Relaxed point defects in Na2Po (Fm-3m)

Each is one defect in a periodic cell, named by the atoms that it adds and removes. Nearby atoms may have rearranged, and its site needn't be the most stable one. Unless it was free, the lattice is the bulk crystal's, which may come from another functional.

One interstitial H atom (HNa32Po16, atomic moments summing to 0.4 μB), loosely relaxed in r2SCAN+rVV10:
49
Lattice="-7.4162 7.4162 -7.4162 7.4162 7.4162 -7.4162 -7.4162 -7.4162 -7.4162" pbc="T T T"
Na -9.207 5.623 -20.359
Na -5.618 5.623 -20.357
Na -5.618 9.21 -20.357
H -7.4 7.417 -20.036
Na -9.271 5.56 -16.695
Na -5.556 5.561 -16.694
Na -5.556 9.272 -16.695
Po -7.412 0.001 -14.831
Po -11.141 3.689 -14.824
Po -3.685 3.69 -14.825
Po -3.685 11.144 -14.826
Na -9.272 -1.85 -12.98
Na -5.551 -1.849 -12.981
Na -9.271 1.852 -12.981
Na -5.551 1.85 -12.98
Na -5.559 5.562 -13.001
Na -1.847 5.557 -12.98
Na -5.558 9.272 -13
Na -1.846 9.277 -12.98
Na -1.791 1.794 -12.943
Po -11.095 0.001 -11.113
Po -3.727 0.001 -11.115
Po -7.413 3.699 -11.147
Po 0.002 3.73 -11.115
Po -3.694 7.417 -11.148
Po 0.003 11.104 -11.115
Na -5.507 5.51 -9.352
Na -9.257 -1.85 -9.264
Na -5.565 -1.852 -9.266
Na -9.257 1.851 -9.264
Na -5.565 1.854 -9.267
Na -1.854 1.857 -9.278
Na -1.849 5.571 -9.265
Na 1.854 5.569 -9.265
Na -1.849 9.263 -9.265
Na 1.854 9.265 -9.267
Po -7.413 7.417 -7.641
Po -7.411 0.001 -7.413
Po 0.002 0.001 -7.427
Po -3.725 3.73 -7.409
Na -5.563 -1.86 -5.565
Na -1.854 -1.855 -5.584
Na -5.564 1.863 -5.564
Na -1.855 1.856 -5.585
Po -3.718 0.001 -3.732
Po 0.003 3.719 -3.731
Na -1.904 -1.904 -1.937
Na -1.906 1.907 -1.937
Na 1.91 1.909 -1.936
